Relaxed structures: Ba2SrSb2

In Ba2SrSb2, one Sb atom in 12 was replaced by Sn or Bi. All runs used one cell of 30 atoms, in which the atoms and the lattice relaxed.

Sn substituting for Sb in Ba2SrSb2 (P-3m1), 1 in 12, relaxed in r2SCAN (VASP):
{"group": "P31m", "cell": {"a": 10.087, "c": 14.682}, "sites": [["Ba", "1a", 0, 0, 0.3465], ["Ba", "1a", 0, 0, 0.8462], ["Ba", "2b", "1/3", "2/3", 0.3514], ["Ba", "2b", "1/3", "2/3", 0.8483], ["Ba", "3c", 0, 0.6651, 0.6506], ["Ba", "3c", 0, 0.6653, 0.1512], ["Sb", "1a", 0, 0, 0.1005], ["Sb", "2b", "1/3", "2/3", 0.103], ["Sb", "2b", "1/3", "2/3", 0.6017], ["Sb", "3c", 0, 0.6669, 0.8986], ["Sb", "3c", 0, 0.6689, 0.3971], ["Sn", "1a", 0, 0, 0.601], ["Sr", "3c", 0, 0.3324, 0.9995], ["Sr", "3c", 0, 0.3331, 0.502]]}

Sn substituting for Sb in Ba2SrSb2 (P-3m1), 1 in 12, relaxed in PBEsol (VASP):
{"group": "P31m", "cell": {"a": 9.962, "c": 14.332}, "sites": [["Ba", "1a", 0, 0, 0.3474], ["Ba", "1a", 0, 0, 0.846], ["Ba", "2b", "1/3", "2/3", 0.3516], ["Ba", "2b", "1/3", "2/3", 0.849], ["Ba", "3c", 0, 0.6651, 0.1511], ["Ba", "3c", 0, 0.6653, 0.6503], ["Sb", "1a", 0, 0, 0.0989], ["Sb", "2b", "1/3", "2/3", 0.1013], ["Sb", "2b", "1/3", "2/3", 0.6004], ["Sb", "3c", 0, 0.6671, 0.9002], ["Sb", "3c", 0, 0.6687, 0.3988], ["Sn", "1a", 0, 0, 0.5986], ["Sr", "3c", 0, 0.3322, 0.9995], ["Sr", "3c", 0, 0.3337, 0.5016]]}

Bi substituting for Sb in Ba2SrSb2 (P-3m1), 1 in 12, relaxed in r2SCAN (VASP):
{"group": "P31m", "cell": {"a": 10.057, "c": 14.813}, "sites": [["Ba", "1a", 0, 0, 0.3473], ["Ba", "1a", 0, 0, 0.8511], ["Ba", "2b", "1/3", "2/3", 0.3478], ["Ba", "2b", "1/3", "2/3", 0.8485], ["Ba", "3c", 0, 0.6647, 0.6523], ["Ba", "3c", 0, 0.6667, 0.1515], ["Bi", "1a", 0, 0, 0.6032], ["Sb", "1a", 0, 0, 0.1025], ["Sb", "2b", "1/3", "2/3", 0.1026], ["Sb", "2b", "1/3", "2/3", 0.6022], ["Sb", "3c", 0, 0.6662, 0.8978], ["Sb", "3c", 0, 0.6667, 0.397], ["Sr", "3c", 0, 0.3343, 0.0002], ["Sr", "3c", 0, 0.3355, 0.4991]]}

Bi substituting for Sb in Ba2SrSb2 (P-3m1), 1 in 12, relaxed in PBEsol (VASP):
{"group": "P31m", "cell": {"a": 9.936, "c": 14.46}, "sites": [["Ba", "1a", 0, 0, 0.3476], ["Ba", "1a", 0, 0, 0.8517], ["Ba", "2b", "1/3", "2/3", 0.3485], ["Ba", "2b", "1/3", "2/3", 0.8492], ["Ba", "3c", 0, 0.6643, 0.6517], ["Ba", "3c", 0, 0.6666, 0.1509], ["Bi", "1a", 0, 0, 0.6019], ["Sb", "1a", 0, 0, 0.1011], ["Sb", "2b", "1/3", "2/3", 0.1011], ["Sb", "2b", "1/3", "2/3", 0.6007], ["Sb", "3c", 0, 0.6662, 0.8994], ["Sb", "3c", 0, 0.6668, 0.3985], ["Sr", "3c", 0, 0.334, 0.0003], ["Sr", "3c", 0, 0.3354, 0.4989]]}
